Relaxed structures from a DFT study of gaseous GaH(NH3); name: amminehydridogallium

They can include metastable forms and fragments. An ion may have rearranged or come apart. Learned potentials proposed many of the starting structures.

The neutral form of GaH(NH3) (1 Ga, 4 H and 1 N atoms, singlet), relaxed in ωB97X-D3(BJ):
6
pbc="F F F"
Ga -0.618 -0.402 -1.708
H -0.814 1.257 -1.445
N 0.267 -0.261 0.541
H 1.037 0.398 0.527
H 0.586 -1.129 0.956
H -0.457 0.136 1.13

The cation of GaH(NH3) (1 Ga, 4 H and 1 N atoms, charge +1, doublet), relaxed in ωB97X-D3(BJ):
6
pbc="F F F"
Ga -0.539 -0.26 -1.421
H -0.908 1.24 -1.757
N 0.255 -0.255 0.529
H 1.071 0.356 0.595
H 0.545 -1.179 0.848
H -0.424 0.098 1.205

The anion of GaH(NH3) (1 Ga, 4 H and 1 N atoms, charge -1, doublet), relaxed in ωB97X-D3(BJ):
6
pbc="F F F"
Ga -1.682 0.043 -1.153
H -0.543 1.297 -1.444
N 0.806 -0.334 0.815
H 0.756 0.434 0.146
H -0.039 -0.26 1.373
H 0.702 -1.179 0.262
